Relaxed surfaces of AgK2SbO4 (P4/mmm)

Miller indices refer to the conventional cell with roughly a = 4.0 Å, c = 8.0 Å. A slab's termination, or an adsorbate's site, needn't be the most stable one. Unless it was free, the lattice is the bulk crystal's, which may come from another functional.

A (110) slab (4 Ag, 8 K, 16 O and 4 Sb atoms), relaxed in r2SCAN with the first 16 atoms held:
32
Lattice="5.6522 0 0 0 7.9566 0 0 0 25.4513" pbc="T T F"
Ag 2.826 0 10.606
O 2.826 2.018 10.606
K 0 2.056 10.606
Sb 2.826 3.978 10.606
K 0 5.901 10.606
O 2.826 5.938 10.606
O 1.413 3.978 12.019
O 4.239 3.978 12.019
Ag 0 0 13.432
O 0 2.018 13.432
K 2.826 2.056 13.432
Sb 0 3.978 13.432
O 0 5.938 13.432
K 2.826 5.901 13.432
O 1.413 3.978 14.845
O 4.239 3.978 14.845
Ag 0 0 7.796
O 0 1.964 7.779
Sb 0 3.978 7.778
O 0 5.993 7.779
K 2.826 1.95 7.868
K 2.826 6.006 7.868
O 1.474 3.978 9.103
O 4.178 3.978 9.103
O 2.826 1.969 16.126
O 2.826 5.988 16.126
Ag 2.826 0 16.18
Sb 2.826 3.978 16.276
K 0 2.088 16.68
K 0 5.869 16.68
O 1.478 3.978 17.634
O 4.174 3.978 17.634

A (100) slab (6 Ag, 12 K, 24 O and 6 Sb atoms), relaxed in r2SCAN with the first 22 atoms held:
48
Lattice="3.9967 0 0 0 15.9131 0 0 0 27.5501" pbc="T T F"
K 1.998 2.056 11.777
O 0 3.978 11.777
K 1.998 5.901 11.777
K 1.998 10.013 11.777
O 0 11.935 11.777
K 1.998 13.857 11.777
Ag 0 0 13.775
O 0 2.018 13.775
Sb 0 3.978 13.775
O 1.998 3.978 13.775
O 0 5.938 13.775
Ag 0 7.957 13.775
O 0 9.975 13.775
Sb 0 11.935 13.775
O 1.998 11.935 13.775
O 0 13.895 13.775
K 1.998 2.056 15.773
O 0 3.978 15.773
K 1.998 5.901 15.773
K 1.998 10.013 15.773
O 0 11.935 15.773
K 1.998 13.857 15.773
K 1.998 2.177 7.823
O 0 3.978 7.832
K 1.998 5.78 7.823
O 0 10.077 9.478
O 0 13.793 9.478
Ag 0 8.038 9.679
Ag 0 15.831 9.679
O 0 1.953 9.795
Sb 0 3.978 9.762
O 1.998 3.978 9.846
O 0 6.004 9.795
Sb 0 11.935 9.836
O 1.998 11.935 9.808
Sb 0 3.978 17.714
O 1.998 3.978 17.742
O 1.998 11.935 17.704
O 0 9.909 17.755
Sb 0 11.935 17.788
O 0 13.96 17.755
Ag 0 0.082 17.871
Ag 0 7.875 17.871
O 0 2.12 18.072
O 0 5.836 18.072
K 1.998 10.133 19.727
O 0 11.935 19.718
K 1.998 13.736 19.727

A (211) slab (12 Ag, 24 K, 48 O and 12 Sb atoms), relaxed in r2SCAN with the first 36 atoms held:
96
Lattice="8.904 0 0 -1.728 16.37 0 0 0 26.0235" pbc="T T F"
Ag 0 1.952 11.268
O 4.452 1.952 11.268
O -0.864 10.137 11.268
Ag 3.588 10.137 11.268
O 1.803 1.161 11.71
K 7.964 5.291 11.689
O 5.391 9.346 11.71
K 2.648 13.476 11.689
Sb 3.555 0.393 12.14
O 5.349 4.486 12.14
Sb 7.143 8.578 12.14
O 0.033 12.671 12.14
K 2.734 3.68 12.59
O -0.009 7.81 12.569
K 6.322 11.865 12.59
O 3.579 15.995 12.569
Ag 1.794 7.02 13.012
O 6.246 7.02 13.012
O 0.93 15.205 13.012
Ag 5.382 15.205 13.012
K 6.17 2.174 13.433
K 0.854 10.359 13.433
O 3.597 6.229 13.454
O 7.185 14.414 13.454
O 3.555 1.369 13.884
Sb 5.349 5.462 13.884
O 7.143 9.554 13.884
Sb 0.033 13.647 13.884
K 0.94 0.564 14.334
O 7.101 4.694 14.313
K 4.528 8.749 14.334
O 1.785 12.879 14.313
Ag 0 3.903 14.756
O 4.452 3.903 14.756
O -0.864 12.088 14.756
Ag 3.588 12.088 14.756
O 6.516 7.682 7.442
O 2.986 16.042 7.788
K 2.256 11.43 7.913
O 0.256 15.311 7.863
K 7.592 3.235 7.972
Ag -1.151 13.693 8.115
K 3.029 1.606 8.441
O -0.01 5.81 8.529
O 5.293 2.685 8.68
Sb 7.181 6.589 8.748
O -0.016 10.75 8.704
Sb 1.925 14.81 8.698
K 6.454 10.018 8.878
O 3.351 13.471 8.948
Ag 1.752 5.024 9.345
O 6.091 5.231 9.425
Ag 5.296 13.195 9.35
O 0.858 13.306 9.552
K 6.167 0.371 9.766
K 0.887 8.553 9.907
O 7.102 12.537 10.041
O 3.479 4.425 10.189
O 7.261 7.675 10.321
Sb 5.244 3.518 10.366
Sb 0.027 11.698 10.367
O 1.851 15.778 10.417
O 7.174 2.9 10.695
O 1.806 10.909 10.811
K 4.422 6.798 10.92
K -0.796 15.042 10.878
K 7.972 7.183 15.146
K 2.754 15.427 15.103
O 5.37 11.315 15.213
O 1.73 2.955 15.329
O 5.325 6.447 15.607
Sb 3.66 2.337 15.657
Sb 7.149 10.527 15.656
O -0.085 14.549 15.702
O 5.425 1.43 15.834
O 0.074 9.687 15.983
K 6.289 13.672 16.116
K 2.737 5.484 16.258
O 6.318 8.919 16.471
O 2.813 0.624 16.598
Ag 7.152 0.831 16.679
Ag 1.88 9.03 16.673
O 3.825 8.754 17.075
K 0.722 12.207 17.146
O 3.611 3.169 17.344
Sb 5.251 7.414 17.325
O 7.192 11.474 17.32
Sb -0.005 15.635 17.276
O 0.01 0.044 17.495
K 5.875 4.249 17.583
Ag -0.577 8.532 17.908
K 1.312 2.619 18.052
K 4.92 10.795 18.111
O 4.19 6.182 18.235
O 6.92 6.914 18.16
O 0.66 14.542 18.581

A (210) slab (12 Ag, 24 K, 48 O and 12 Sb atoms), relaxed in r2SCAN:
96
Lattice="8.9369 0 0 0 15.9131 0 0 0 26.2843" pbc="T T F"
K 5.992 2.678 7.553
O 1.397 12.253 7.568
K 6.223 10.5 7.729
O 8.902 2.592 7.967
O 0.393 5.981 8.083
Ag 0.008 8.148 8.431
Ag 8.844 0.379 8.491
O 4.314 4.223 8.735
O 8.72 10.199 8.687
O 4.523 12.163 8.746
Sb 8.822 4.305 8.793
Sb 0.061 12.28 8.846
O 0.122 14.319 9.029
K 2.836 13.983 9.145
K 2.706 10.389 9.258
O 7.051 4.474 9.365
K 2.734 2.22 9.47
K 2.782 6.122 9.514
O 7.188 12.31 9.466
O 5.486 2.19 10.112
O 0.969 4.117 10.323
O 5.502 10.138 10.324
Ag 5.442 0.152 10.357
Sb 5.234 4.179 10.406
Ag 5.392 8.12 10.44
Sb 5.372 12.154 10.43
O 0.976 12.097 10.557
O 5.211 6.124 10.755
O 5.349 14.102 10.803
K 7.978 2.081 11.285
K 8.088 10.094 11.275
O 3.534 3.953 11.443
K 7.928 6.078 11.524
O 3.642 12.012 11.489
K 8.062 14.046 11.482
O 1.657 2.058 11.998
Ag 1.836 0.025 12.143
O 6.28 3.998 12.095
Ag 1.849 7.996 12.168
O 1.832 10.028 12.198
O 6.393 12 12.186
Sb 1.765 4.001 12.297
O 1.721 5.961 12.256
Sb 1.872 11.998 12.324
O 1.818 13.949 12.531
K 4.468 1.993 13.023
O 8.866 3.996 13.022
K 4.543 10.013 13.006
K 4.394 5.9 13.279
O 0.071 11.917 13.262
K 4.469 13.921 13.261
O 7.119 1.964 13.754
Sb 7.065 3.916 13.961
O 7.216 9.952 14.029
Sb 7.172 11.912 13.987
O 2.544 3.913 14.099
O 7.105 5.885 14.086
Ag 7.088 7.918 14.117
Ag 7.101 15.888 14.141
O 2.657 11.915 14.189
O 7.28 13.855 14.286
K 0.875 1.867 14.803
O 5.295 3.901 14.795
K 1.009 9.835 14.761
O 5.403 11.96 14.841
K 0.849 5.819 15.009
K 0.959 13.833 15
O 3.588 1.811 15.481
O 3.726 9.789 15.529
O 7.961 3.817 15.727
Ag 3.545 7.793 15.845
Sb 3.565 3.759 15.854
Sb 3.703 11.734 15.878
Ag 3.494 15.761 15.927
O 3.435 5.775 15.96
O 7.968 11.796 15.961
O 3.451 13.724 16.172
O 1.749 3.603 16.819
K 6.155 9.791 16.77
K 6.203 13.693 16.814
O 1.886 11.439 16.919
K 6.231 5.524 17.026
K 6.101 1.93 17.14
O 8.814 1.594 17.255
Sb 8.876 3.633 17.438
O 4.414 3.75 17.539
Sb 0.115 11.608 17.491
O 4.623 11.69 17.55
O 0.217 5.714 17.598
Ag 0.093 15.534 17.793
Ag 8.929 7.765 17.854
O 8.543 9.932 18.201
O 0.035 13.322 18.317
K 2.713 5.413 18.556
O 7.54 3.66 18.716
K 2.945 13.235 18.731
